Relaxed surfaces of Cu3Sn (Cmcm)

Miller indices refer to the conventional cell with roughly a = 5.5 Å, b = 38.2 Å, c = 4.3 Å. A slab's termination, or an adsorbate's site, needn't be the most stable one. Unless it was free, the lattice is the bulk crystal's, which may come from another functional.

A (010) slab with H added as an adsorbate (Cu48HSn16), relaxed in r2SCAN with the first 48 atoms held:
65
Lattice="4.2796 5.4653 0 -4.2796 5.4653 0 0 0 31.9822" pbc="T T F"
Sn -1.07 5.465 5.818
Sn 3.21 5.465 5.818
Cu -1.07 2.733 6.259
Cu -1.07 8.198 6.259
Cu 1.07 1.378 6.799
Cu 1.07 4.088 6.799
Cu 1.07 6.843 6.799
Cu 1.07 9.553 6.799
Cu -1.07 4.154 8.291
Cu 3.21 4.154 8.291
Cu -1.07 6.776 8.291
Cu 3.21 6.776 8.291
Cu -3.21 5.465 8.968
Cu 1.07 5.465 8.968
Sn 1.07 2.733 9.193
Sn 1.07 8.198 9.193
Sn -1.07 5.465 10.686
Sn 3.21 5.465 10.686
Cu -1.07 2.733 10.933
Cu -1.07 8.198 10.933
Cu 1.07 1.375 11.6
Cu 1.07 4.09 11.6
Cu 1.07 6.84 11.6
Cu 1.07 9.556 11.6
Cu -1.07 4.131 13.09
Cu 3.21 4.131 13.09
Cu -1.07 6.799 13.09
Cu 3.21 6.799 13.09
Cu -3.21 5.465 13.805
Cu 1.07 5.465 13.805
Sn 1.07 2.733 13.958
Sn 1.07 8.198 13.958
Sn -1.07 5.465 15.505
Sn 3.21 5.465 15.505
Cu -1.07 2.733 15.697
Cu -1.07 8.198 15.697
Cu 1.07 1.436 16.389
Cu 1.07 4.03 16.389
Cu 1.07 6.901 16.389
Cu 1.07 9.495 16.389
Cu -1.07 1.436 17.89
Cu -1.07 4.03 17.89
Cu -1.07 6.901 17.89
Cu -1.07 9.495 17.89
Cu 1.07 2.733 18.581
Cu 1.07 8.198 18.581
Sn -3.21 5.465 18.773
Sn 1.07 5.465 18.773
Sn -1.07 2.733 20.333
Sn -1.076 8.198 20.304
Cu -1.071 5.477 20.573
Cu 3.208 5.454 20.573
Cu -3.214 4.142 21.153
Cu 1.063 4.15 21.164
Cu -3.217 6.78 21.164
Cu 1.066 6.788 21.153
Cu -1.121 4.073 22.73
Cu 3.183 4.085 22.732
Cu -1.097 6.846 22.732
Cu 3.159 6.857 22.73
Cu 1.006 2.733 23.202
Cu 1.017 8.198 23.245
Sn 1.043 5.442 23.609
Sn -3.236 5.488 23.609
H -0.707 8.198 23.687

A (010) slab with H added as an adsorbate (Cu48HSn16), relaxed in r2SCAN with the first 48 atoms held:
65
Lattice="4.2796 5.4653 0 -4.2796 5.4653 0 0 0 31.9822" pbc="T T F"
Sn -3.21 5.465 5.808
Sn 1.07 5.465 5.808
Cu 1.07 2.733 6.273
Cu 1.07 8.198 6.273
Cu -1.07 4.107 6.807
Cu 3.21 4.107 6.807
Cu -1.07 6.823 6.807
Cu 3.21 6.823 6.807
Cu -3.21 4.165 8.295
Cu 1.07 4.165 8.295
Cu -3.21 6.766 8.295
Cu 1.07 6.766 8.295
Cu -1.07 5.465 9.009
Cu 3.21 5.465 9.009
Sn -1.07 2.733 9.162
Sn -1.07 8.198 9.162
Sn -3.21 5.465 10.709
Sn 1.07 5.465 10.709
Cu 1.07 2.733 10.901
Cu 1.07 8.198 10.901
Cu -1.07 1.436 11.593
Cu -1.07 4.03 11.593
Cu -1.07 6.901 11.593
Cu -1.07 9.495 11.593
Cu 1.07 1.436 13.094
Cu 1.07 4.03 13.094
Cu 1.07 6.901 13.094
Cu 1.07 9.495 13.094
Cu -1.07 2.733 13.785
Cu -1.07 8.198 13.785
Sn -1.07 5.465 13.977
Sn 3.21 5.465 13.977
Sn 1.07 2.733 15.524
Sn 1.07 8.198 15.524
Cu -3.21 5.465 15.678
Cu 1.07 5.465 15.678
Cu -1.07 4.131 16.392
Cu 3.21 4.131 16.392
Cu -1.07 6.799 16.392
Cu 3.21 6.799 16.392
Cu 1.07 1.375 17.882
Cu 1.07 4.09 17.882
Cu 1.07 6.84 17.882
Cu 1.07 9.556 17.882
Cu -1.07 2.733 18.55
Cu -1.07 8.198 18.55
Sn -1.07 5.465 18.796
Sn 3.21 5.465 18.796
Sn 1.07 2.734 20.28
Sn 1.07 8.198 20.297
Cu -3.21 5.472 20.575
Cu 1.07 5.46 20.577
Cu -1.075 4.146 21.18
Cu 3.215 4.146 21.18
Cu -1.065 6.787 21.18
Cu 3.205 6.787 21.18
Cu 1.07 4.13 22.71
Cu -3.21 6.803 22.707
Cu 1.07 6.883 22.729
Cu 1.07 9.515 22.728
Cu -1.019 2.734 23.241
Cu -1.121 8.199 23.241
H 1.07 2.734 23.642
Sn -1.07 5.467 23.639
Sn 3.21 5.467 23.639

A (010) slab with H added as an adsorbate (Cu48HSn16), relaxed in r2SCAN with the first 48 atoms held:
65
Lattice="4.2796 5.4653 0 -4.2796 5.4653 0 0 0 31.9822" pbc="T T F"
Sn -1.07 5.465 5.818
Sn 3.21 5.465 5.818
Cu -1.07 2.733 6.259
Cu -1.07 8.198 6.259
Cu 1.07 1.378 6.799
Cu 1.07 4.088 6.799
Cu 1.07 6.843 6.799
Cu 1.07 9.553 6.799
Cu -1.07 4.154 8.291
Cu 3.21 4.154 8.291
Cu -1.07 6.776 8.291
Cu 3.21 6.776 8.291
Cu -3.21 5.465 8.968
Cu 1.07 5.465 8.968
Sn 1.07 2.733 9.193
Sn 1.07 8.198 9.193
Sn -1.07 5.465 10.686
Sn 3.21 5.465 10.686
Cu -1.07 2.733 10.933
Cu -1.07 8.198 10.933
Cu 1.07 1.375 11.6
Cu 1.07 4.09 11.6
Cu 1.07 6.84 11.6
Cu 1.07 9.556 11.6
Cu -1.07 4.131 13.09
Cu 3.21 4.131 13.09
Cu -1.07 6.799 13.09
Cu 3.21 6.799 13.09
Cu -3.21 5.465 13.805
Cu 1.07 5.465 13.805
Sn 1.07 2.733 13.958
Sn 1.07 8.198 13.958
Sn -1.07 5.465 15.505
Sn 3.21 5.465 15.505
Cu -1.07 2.733 15.697
Cu -1.07 8.198 15.697
Cu 1.07 1.436 16.389
Cu 1.07 4.03 16.389
Cu 1.07 6.901 16.389
Cu 1.07 9.495 16.389
Cu -1.07 1.436 17.89
Cu -1.07 4.03 17.89
Cu -1.07 6.901 17.89
Cu -1.07 9.495 17.89
Cu 1.07 2.733 18.581
Cu 1.07 8.198 18.581
Sn -3.21 5.465 18.773
Sn 1.07 5.465 18.773
Sn -1.07 2.733 20.346
Sn -1.07 8.198 20.346
Cu -1.063 5.465 20.45
Cu 3.203 5.465 20.45
Cu -3.21 4.176 21.187
Cu 1.07 4.175 21.171
Cu -3.21 6.755 21.187
Cu 1.07 6.756 21.171
Cu -1.077 4.124 22.686
Cu 3.217 4.124 22.686
Cu -1.077 6.807 22.686
Cu 3.217 6.807 22.686
Cu 1.07 2.737 23.164
Cu 1.07 8.194 23.164
Sn -3.21 5.465 23.71
Sn 1.07 5.465 23.659
H -3.21 5.465 25.436

A (010) slab with Cl added as an adsorbate (ClCu48Sn16), relaxed in r2SCAN with the first 48 atoms held:
65
Lattice="4.2796 5.4653 0 -4.2796 5.4653 0 0 0 31.9822" pbc="T T F"
Sn -3.21 5.465 5.808
Sn 1.07 5.465 5.808
Cu 1.07 2.733 6.273
Cu 1.07 8.198 6.273
Cu -1.07 4.107 6.807
Cu 3.21 4.107 6.807
Cu -1.07 6.823 6.807
Cu 3.21 6.823 6.807
Cu -3.21 4.165 8.295
Cu 1.07 4.165 8.295
Cu -3.21 6.766 8.295
Cu 1.07 6.766 8.295
Cu -1.07 5.465 9.009
Cu 3.21 5.465 9.009
Sn -1.07 2.733 9.162
Sn -1.07 8.198 9.162
Sn -3.21 5.465 10.709
Sn 1.07 5.465 10.709
Cu 1.07 2.733 10.901
Cu 1.07 8.198 10.901
Cu -1.07 1.436 11.593
Cu -1.07 4.03 11.593
Cu -1.07 6.901 11.593
Cu -1.07 9.495 11.593
Cu 1.07 1.436 13.094
Cu 1.07 4.03 13.094
Cu 1.07 6.901 13.094
Cu 1.07 9.495 13.094
Cu -1.07 2.733 13.785
Cu -1.07 8.198 13.785
Sn -1.07 5.465 13.977
Sn 3.21 5.465 13.977
Sn 1.07 2.733 15.524
Sn 1.07 8.198 15.524
Cu -3.21 5.465 15.678
Cu 1.07 5.465 15.678
Cu -1.07 4.131 16.392
Cu 3.21 4.131 16.392
Cu -1.07 6.799 16.392
Cu 3.21 6.799 16.392
Cu 1.07 1.375 17.882
Cu 1.07 4.09 17.882
Cu 1.07 6.84 17.882
Cu 1.07 9.556 17.882
Cu -1.07 2.733 18.55
Cu -1.07 8.198 18.55
Sn -1.07 5.465 18.796
Sn 3.21 5.465 18.796
Sn 1.07 2.73 20.285
Sn 1.07 8.196 20.26
Cu 1.07 5.443 20.547
Cu -3.21 5.482 20.549
Cu -1.073 4.116 21.175
Cu 3.213 4.116 21.175
Cu -1.067 6.812 21.175
Cu 3.206 6.812 21.175
Cu -3.21 4.128 22.633
Cu 1.07 6.788 22.633
Cu 1.07 1.391 22.727
Cu 1.07 4.064 22.726
Cu -1.041 2.729 23.286
Cu -1.099 8.194 23.286
Sn -1.07 5.461 23.592
Sn 3.21 5.461 23.592
Cl 1.07 8.191 24.664

A (010) slab with Cl added as an adsorbate (ClCu48Sn16), relaxed in r2SCAN with the first 48 atoms held:
65
Lattice="4.2796 5.4653 0 -4.2796 5.4653 0 0 0 31.9822" pbc="T T F"
Sn -1.07 5.465 5.818
Sn 3.21 5.465 5.818
Cu -1.07 2.733 6.259
Cu -1.07 8.198 6.259
Cu 1.07 1.378 6.799
Cu 1.07 4.088 6.799
Cu 1.07 6.843 6.799
Cu 1.07 9.553 6.799
Cu -1.07 4.154 8.291
Cu 3.21 4.154 8.291
Cu -1.07 6.776 8.291
Cu 3.21 6.776 8.291
Cu -3.21 5.465 8.968
Cu 1.07 5.465 8.968
Sn 1.07 2.733 9.193
Sn 1.07 8.198 9.193
Sn -1.07 5.465 10.686
Sn 3.21 5.465 10.686
Cu -1.07 2.733 10.933
Cu -1.07 8.198 10.933
Cu 1.07 1.375 11.6
Cu 1.07 4.09 11.6
Cu 1.07 6.84 11.6
Cu 1.07 9.556 11.6
Cu -1.07 4.131 13.09
Cu 3.21 4.131 13.09
Cu -1.07 6.799 13.09
Cu 3.21 6.799 13.09
Cu -3.21 5.465 13.805
Cu 1.07 5.465 13.805
Sn 1.07 2.733 13.958
Sn 1.07 8.198 13.958
Sn -1.07 5.465 15.505
Sn 3.21 5.465 15.505
Cu -1.07 2.733 15.697
Cu -1.07 8.198 15.697
Cu 1.07 1.436 16.389
Cu 1.07 4.03 16.389
Cu 1.07 6.901 16.389
Cu 1.07 9.495 16.389
Cu -1.07 1.436 17.89
Cu -1.07 4.03 17.89
Cu -1.07 6.901 17.89
Cu -1.07 9.495 17.89
Cu 1.07 2.733 18.581
Cu 1.07 8.198 18.581
Sn -3.21 5.465 18.773
Sn 1.07 5.465 18.773
Sn -1.07 2.732 20.284
Sn -1.07 8.198 20.314
Cu 3.209 5.446 20.519
Cu -1.07 5.484 20.519
Cu -3.207 4.121 21.163
Cu 1.066 4.121 21.163
Cu -3.214 6.809 21.163
Cu 1.072 6.809 21.162
Cu -1.071 4.133 22.625
Cu 3.208 6.796 22.625
Cu -1.072 6.854 22.722
Cu -1.072 9.54 22.722
Cu 1.09 2.732 23.278
Cu 1.046 8.197 23.276
Sn -3.212 5.464 23.577
Sn 1.069 5.465 23.577
Cl -1.068 2.73 24.674

A (010) slab with Cl added as an adsorbate (ClCu48Sn16), relaxed in r2SCAN with the first 48 atoms held:
65
Lattice="4.2796 5.4653 0 -4.2796 5.4653 0 0 0 31.9822" pbc="T T F"
Sn -1.07 5.465 5.818
Sn 3.21 5.465 5.818
Cu -1.07 2.733 6.259
Cu -1.07 8.198 6.259
Cu 1.07 1.378 6.799
Cu 1.07 4.088 6.799
Cu 1.07 6.843 6.799
Cu 1.07 9.553 6.799
Cu -1.07 4.154 8.291
Cu 3.21 4.154 8.291
Cu -1.07 6.776 8.291
Cu 3.21 6.776 8.291
Cu -3.21 5.465 8.968
Cu 1.07 5.465 8.968
Sn 1.07 2.733 9.193
Sn 1.07 8.198 9.193
Sn -1.07 5.465 10.686
Sn 3.21 5.465 10.686
Cu -1.07 2.733 10.933
Cu -1.07 8.198 10.933
Cu 1.07 1.375 11.6
Cu 1.07 4.09 11.6
Cu 1.07 6.84 11.6
Cu 1.07 9.556 11.6
Cu -1.07 4.131 13.09
Cu 3.21 4.131 13.09
Cu -1.07 6.799 13.09
Cu 3.21 6.799 13.09
Cu -3.21 5.465 13.805
Cu 1.07 5.465 13.805
Sn 1.07 2.733 13.958
Sn 1.07 8.198 13.958
Sn -1.07 5.465 15.505
Sn 3.21 5.465 15.505
Cu -1.07 2.733 15.697
Cu -1.07 8.198 15.697
Cu 1.07 1.436 16.389
Cu 1.07 4.03 16.389
Cu 1.07 6.901 16.389
Cu 1.07 9.495 16.389
Cu -1.07 1.436 17.89
Cu -1.07 4.03 17.89
Cu -1.07 6.901 17.89
Cu -1.07 9.495 17.89
Cu 1.07 2.733 18.581
Cu 1.07 8.198 18.581
Sn -3.21 5.465 18.773
Sn 1.07 5.465 18.773
Sn -1.039 2.725 20.335
Sn -1.101 8.19 20.335
Cu -1.067 5.453 20.452
Cu 3.207 5.453 20.452
Cu 1.07 9.552 21.063
Cu 1.07 6.77 21.156
Cu 1.07 4.141 21.279
Cu -3.21 6.764 21.276
Cu -1.069 4.142 22.679
Cu 3.208 4.142 22.679
Cu -1.057 6.811 22.655
Cu 3.197 6.811 22.655
Cu 1.07 8.19 23.186
Cu 1.07 2.79 23.391
Sn -3.21 5.398 23.608
Sn 1.07 5.521 23.701
Cl 1.07 1.756 25.489

A (010) slab with Cl added as an adsorbate (ClCu48Sn16), relaxed in r2SCAN with the first 48 atoms held:
65
Lattice="4.2796 5.4653 0 -4.2796 5.4653 0 0 0 31.9822" pbc="T T F"
Sn -1.07 5.465 5.818
Sn 3.21 5.465 5.818
Cu -1.07 2.733 6.259
Cu -1.07 8.198 6.259
Cu 1.07 1.378 6.799
Cu 1.07 4.088 6.799
Cu 1.07 6.843 6.799
Cu 1.07 9.553 6.799
Cu -1.07 4.154 8.291
Cu 3.21 4.154 8.291
Cu -1.07 6.776 8.291
Cu 3.21 6.776 8.291
Cu -3.21 5.465 8.968
Cu 1.07 5.465 8.968
Sn 1.07 2.733 9.193
Sn 1.07 8.198 9.193
Sn -1.07 5.465 10.686
Sn 3.21 5.465 10.686
Cu -1.07 2.733 10.933
Cu -1.07 8.198 10.933
Cu 1.07 1.375 11.6
Cu 1.07 4.09 11.6
Cu 1.07 6.84 11.6
Cu 1.07 9.556 11.6
Cu -1.07 4.131 13.09
Cu 3.21 4.131 13.09
Cu -1.07 6.799 13.09
Cu 3.21 6.799 13.09
Cu -3.21 5.465 13.805
Cu 1.07 5.465 13.805
Sn 1.07 2.733 13.958
Sn 1.07 8.198 13.958
Sn -1.07 5.465 15.505
Sn 3.21 5.465 15.505
Cu -1.07 2.733 15.697
Cu -1.07 8.198 15.697
Cu 1.07 1.436 16.389
Cu 1.07 4.03 16.389
Cu 1.07 6.901 16.389
Cu 1.07 9.495 16.389
Cu -1.07 1.436 17.89
Cu -1.07 4.03 17.89
Cu -1.07 6.901 17.89
Cu -1.07 9.495 17.89
Cu 1.07 2.733 18.581
Cu 1.07 8.198 18.581
Sn -3.21 5.465 18.773
Sn 1.07 5.465 18.773
Sn -1.054 2.733 20.329
Sn -1.086 8.198 20.329
Cu -1.07 5.465 20.456
Cu 3.21 5.465 20.456
Cu -3.21 4.152 21.126
Cu 1.07 6.778 21.126
Cu 1.07 4.129 21.255
Cu -3.21 6.802 21.255
Cu -1.073 4.133 22.66
Cu 3.213 4.133 22.66
Cu -1.067 6.798 22.66
Cu 3.206 6.798 22.66
Cu 1.07 8.198 23.159
Cu 1.07 2.733 23.368
Sn -3.21 5.424 23.653
Sn 1.07 5.507 23.653
Cl 1.07 2.733 25.572

A (010) slab with CH3 added as an adsorbate (CCu48H3Sn16), relaxed in r2SCAN with the first 48 atoms held:
68
Lattice="4.2796 5.4653 0 -4.2796 5.4653 0 0 0 31.9822" pbc="T T F"
Sn -1.07 5.465 5.818
Sn 3.21 5.465 5.818
Cu -1.07 2.733 6.259
Cu -1.07 8.198 6.259
Cu 1.07 1.378 6.799
Cu 1.07 4.088 6.799
Cu 1.07 6.843 6.799
Cu 1.07 9.553 6.799
Cu -1.07 4.154 8.291
Cu 3.21 4.154 8.291
Cu -1.07 6.776 8.291
Cu 3.21 6.776 8.291
Cu -3.21 5.465 8.968
Cu 1.07 5.465 8.968
Sn 1.07 2.733 9.193
Sn 1.07 8.198 9.193
Sn -1.07 5.465 10.686
Sn 3.21 5.465 10.686
Cu -1.07 2.733 10.933
Cu -1.07 8.198 10.933
Cu 1.07 1.375 11.6
Cu 1.07 4.09 11.6
Cu 1.07 6.84 11.6
Cu 1.07 9.556 11.6
Cu -1.07 4.131 13.09
Cu 3.21 4.131 13.09
Cu -1.07 6.799 13.09
Cu 3.21 6.799 13.09
Cu -3.21 5.465 13.805
Cu 1.07 5.465 13.805
Sn 1.07 2.733 13.958
Sn 1.07 8.198 13.958
Sn -1.07 5.465 15.505
Sn 3.21 5.465 15.505
Cu -1.07 2.733 15.697
Cu -1.07 8.198 15.697
Cu 1.07 1.436 16.389
Cu 1.07 4.03 16.389
Cu 1.07 6.901 16.389
Cu 1.07 9.495 16.389
Cu -1.07 1.436 17.89
Cu -1.07 4.03 17.89
Cu -1.07 6.901 17.89
Cu -1.07 9.495 17.89
Cu 1.07 2.733 18.581
Cu 1.07 8.198 18.581
Sn -3.21 5.465 18.773
Sn 1.07 5.465 18.773
Sn -1.07 2.736 20.35
Sn -1.07 8.201 20.35
Cu -1.066 5.468 20.459
Cu 3.205 5.468 20.458
Cu -3.211 4.184 21.202
Cu 1.069 4.18 21.176
Cu -3.21 6.755 21.199
Cu 1.069 6.756 21.173
Cu -1.081 4.126 22.698
Cu 3.218 4.125 22.696
Cu -1.08 6.812 22.696
Cu 3.218 6.812 22.694
Cu 1.069 2.744 23.175
Cu 1.069 8.192 23.173
Sn -3.212 5.469 23.735
Sn 1.069 5.468 23.665
C -3.213 5.472 25.921
H 0.241 0.626 26.263
H -3.334 4.449 26.272
H -2.264 5.879 26.26

A (010) slab with CH3 added as an adsorbate (CCu48H3Sn16), relaxed in r2SCAN with the first 48 atoms held:
68
Lattice="4.2796 5.4653 0 -4.2796 5.4653 0 0 0 31.9822" pbc="T T F"
Sn -3.21 5.465 5.808
Sn 1.07 5.465 5.808
Cu 1.07 2.733 6.273
Cu 1.07 8.198 6.273
Cu -1.07 4.107 6.807
Cu 3.21 4.107 6.807
Cu -1.07 6.823 6.807
Cu 3.21 6.823 6.807
Cu -3.21 4.165 8.295
Cu 1.07 4.165 8.295
Cu -3.21 6.766 8.295
Cu 1.07 6.766 8.295
Cu -1.07 5.465 9.009
Cu 3.21 5.465 9.009
Sn -1.07 2.733 9.162
Sn -1.07 8.198 9.162
Sn -3.21 5.465 10.709
Sn 1.07 5.465 10.709
Cu 1.07 2.733 10.901
Cu 1.07 8.198 10.901
Cu -1.07 1.436 11.593
Cu -1.07 4.03 11.593
Cu -1.07 6.901 11.593
Cu -1.07 9.495 11.593
Cu 1.07 1.436 13.094
Cu 1.07 4.03 13.094
Cu 1.07 6.901 13.094
Cu 1.07 9.495 13.094
Cu -1.07 2.733 13.785
Cu -1.07 8.198 13.785
Sn -1.07 5.465 13.977
Sn 3.21 5.465 13.977
Sn 1.07 2.733 15.524
Sn 1.07 8.198 15.524
Cu -3.21 5.465 15.678
Cu 1.07 5.465 15.678
Cu -1.07 4.131 16.392
Cu 3.21 4.131 16.392
Cu -1.07 6.799 16.392
Cu 3.21 6.799 16.392
Cu 1.07 1.375 17.882
Cu 1.07 4.09 17.882
Cu 1.07 6.84 17.882
Cu 1.07 9.556 17.882
Cu -1.07 2.733 18.55
Cu -1.07 8.198 18.55
Sn -1.07 5.465 18.796
Sn 3.21 5.465 18.796
Sn 1.07 2.734 20.318
Sn 1.07 8.199 20.318
Cu -3.214 5.466 20.498
Cu 1.075 5.466 20.499
Cu -1.07 4.171 21.207
Cu 3.21 4.17 21.181
Cu -1.069 6.764 21.205
Cu 3.21 6.761 21.178
Cu -3.2 4.106 22.702
Cu 1.064 4.104 22.701
Cu -3.2 6.826 22.7
Cu 1.064 6.828 22.699
Cu -1.068 2.721 23.182
Cu -1.068 8.209 23.186
Sn -1.067 5.464 23.713
Sn 3.212 5.466 23.661
C -1.048 5.459 25.9
H -1.171 4.436 26.246
H -0.094 5.863 26.229
H -1.868 6.082 26.249

A (010) slab with H added as an adsorbate (Cu48HSn16), relaxed in RPBE with the first 32 atoms held:
65
Lattice="4.3821 5.6028 0 -4.3821 5.6028 0 0 0 32.4686" pbc="T T F"
Sn -3.287 5.603 5.771
Sn 1.096 5.603 5.771
Cu 1.096 2.801 6.274
Cu 1.096 8.404 6.274
Cu -1.096 4.208 6.806
Cu 3.287 4.208 6.806
Cu -1.096 6.998 6.806
Cu 3.287 6.998 6.806
Cu -3.287 4.275 8.346
Cu 1.096 4.275 8.346
Cu -3.287 6.93 8.346
Cu 1.096 6.93 8.346
Cu -1.096 5.603 9.053
Cu 3.287 5.603 9.053
Sn -1.096 2.801 9.248
Sn -1.096 8.404 9.248
Sn -3.287 5.603 10.842
Sn 1.096 5.603 10.842
Cu 1.096 2.801 11.052
Cu 1.096 8.404 11.052
Cu -1.096 1.467 11.753
Cu -1.096 4.136 11.753
Cu -1.096 7.07 11.753
Cu -1.096 9.738 11.753
Cu 1.096 1.467 13.293
Cu 1.096 4.136 13.293
Cu 1.096 7.07 13.293
Cu 1.096 9.738 13.293
Cu -1.096 2.801 13.995
Cu -1.096 8.404 13.995
Sn -1.096 5.603 14.205
Sn 3.287 5.603 14.205
Sn 1.09 2.801 15.759
Sn 1.088 8.404 15.755
Cu -3.293 5.608 16.001
Cu 1.089 5.598 16.001
Cu -1.106 4.219 16.7
Cu 3.278 4.226 16.696
Cu -1.104 6.98 16.696
Cu 3.277 6.986 16.7
Cu 1.079 1.434 18.223
Cu 1.079 4.168 18.223
Cu 1.082 7.033 18.214
Cu 1.082 9.775 18.214
Cu -1.102 8.404 18.934
Cu -1.121 2.801 18.955
Sn -1.115 5.604 19.148
Sn 3.267 5.602 19.148
Sn 1.07 2.801 20.682
Sn 1.068 8.404 20.716
Cu -3.313 5.618 21.03
Cu 1.069 5.587 21.03
Cu -1.131 4.258 21.608
Cu 3.258 4.255 21.594
Cu 3.251 6.947 21.608
Cu -1.124 6.95 21.594
Cu 1.029 1.423 23.214
Cu 1.029 4.18 23.214
Cu 1.002 7.037 23.215
Cu 1.002 9.772 23.215
Cu -1.208 2.801 23.694
Cu -1.186 8.404 23.729
Sn -1.162 5.575 24.144
Sn 3.221 5.631 24.144
H 1.461 2.801 24.161

A (010) slab with H added as an adsorbate (Cu48HSn16), relaxed in RPBE with the first 32 atoms held:
65
Lattice="4.3821 5.6028 0 -4.3821 5.6028 0 0 0 32.4686" pbc="T T F"
Sn -1.096 5.603 5.783
Sn 3.287 5.603 5.783
Cu -1.096 2.801 6.256
Cu -1.096 8.404 6.256
Cu 1.096 1.422 6.797
Cu 1.096 4.181 6.797
Cu 1.096 7.024 6.797
Cu 1.096 9.784 6.797
Cu -1.096 4.262 8.34
Cu 3.287 4.262 8.34
Cu -1.096 6.944 8.34
Cu 3.287 6.944 8.34
Cu -3.287 5.603 8.998
Cu 1.096 5.603 8.998
Sn 1.096 2.801 9.294
Sn 1.096 8.404 9.294
Sn -1.096 5.603 10.812
Sn 3.287 5.603 10.812
Cu -1.096 2.801 11.094
Cu -1.096 8.404 11.094
Cu 1.096 1.405 11.77
Cu 1.096 4.198 11.77
Cu 1.096 7.008 11.77
Cu 1.096 9.8 11.77
Cu -1.096 4.238 13.292
Cu 3.287 4.238 13.292
Cu -1.096 6.967 13.292
Cu 3.287 6.967 13.292
Cu -3.287 5.603 14.03
Cu 1.096 5.603 14.03
Sn 1.096 2.801 14.19
Sn 1.096 8.404 14.19
Sn -1.094 5.606 15.782
Sn 3.288 5.6 15.782
Cu -1.095 2.801 15.935
Cu -1.093 8.404 15.946
Cu 1.096 1.487 16.695
Cu 1.096 4.116 16.695
Cu 1.099 7.086 16.693
Cu 1.099 9.722 16.693
Cu -1.092 1.484 18.204
Cu -1.092 4.118 18.204
Cu -1.096 7.086 18.216
Cu -1.096 9.723 18.216
Cu 1.09 2.801 18.986
Cu 1.107 8.404 18.969
Sn -3.288 5.601 19.11
Sn 1.094 5.605 19.11
Sn -1.099 2.801 20.735
Sn -1.1 8.404 20.699
Cu -1.099 5.619 20.989
Cu 3.283 5.586 20.989
Cu -3.291 4.255 21.565
Cu 1.086 4.263 21.578
Cu -3.296 6.943 21.578
Cu 1.092 6.951 21.565
Cu -1.165 4.175 23.202
Cu 3.247 4.179 23.204
Cu -1.135 7.027 23.204
Cu 3.217 7.031 23.202
Cu 1.014 2.801 23.669
Cu 1.026 8.404 23.712
Sn -3.328 5.631 24.109
Sn 1.054 5.575 24.109
H -0.708 8.404 24.155

A (010) slab with H added as an adsorbate (Cu48HSn16), relaxed in RPBE with the first 32 atoms held:
65
Lattice="4.3821 5.6028 0 -4.3821 5.6028 0 0 0 32.4686" pbc="T T F"
Sn -3.287 5.603 5.771
Sn 1.096 5.603 5.771
Cu 1.096 2.801 6.274
Cu 1.096 8.404 6.274
Cu -1.096 4.208 6.806
Cu 3.287 4.208 6.806
Cu -1.096 6.998 6.806
Cu 3.287 6.998 6.806
Cu -3.287 4.275 8.346
Cu 1.096 4.275 8.346
Cu -3.287 6.93 8.346
Cu 1.096 6.93 8.346
Cu -1.096 5.603 9.053
Cu 3.287 5.603 9.053
Sn -1.096 2.801 9.248
Sn -1.096 8.404 9.248
Sn -3.287 5.603 10.842
Sn 1.096 5.603 10.842
Cu 1.096 2.801 11.052
Cu 1.096 8.404 11.052
Cu -1.096 1.467 11.753
Cu -1.096 4.136 11.753
Cu -1.096 7.07 11.753
Cu -1.096 9.738 11.753
Cu 1.096 1.467 13.293
Cu 1.096 4.136 13.293
Cu 1.096 7.07 13.293
Cu 1.096 9.738 13.293
Cu -1.096 2.801 13.995
Cu -1.096 8.404 13.995
Sn -1.096 5.603 14.205
Sn 3.287 5.603 14.205
Sn 1.096 2.814 15.761
Sn 1.096 8.416 15.755
Cu -3.287 5.621 16.002
Cu 1.096 5.612 16.003
Cu -1.096 4.237 16.701
Cu 3.287 4.237 16.701
Cu -1.095 6.998 16.697
Cu 3.287 6.998 16.697
Cu 1.096 1.453 18.228
Cu 1.096 4.186 18.224
Cu 1.096 7.052 18.217
Cu 1.096 9.792 18.213
Cu -1.104 2.82 18.946
Cu -1.087 8.423 18.946
Sn -1.096 5.623 19.149
Sn 3.287 5.623 19.149
Sn 1.096 2.832 20.685
Sn 1.096 8.435 20.712
Cu -3.287 5.644 21.018
Cu 1.096 5.624 21.019
Cu -1.101 4.287 21.607
Cu 3.292 4.287 21.607
Cu -1.091 6.982 21.602
Cu 3.282 6.982 21.602
Cu 1.096 1.415 23.198
Cu 1.096 4.248 23.198
Cu 1.096 7.086 23.216
Cu 1.096 9.792 23.218
Cu -1.054 2.834 23.718
Cu -1.137 8.437 23.718
H 1.096 2.832 24.138
Sn -1.093 5.637 24.145
Sn 3.284 5.637 24.145
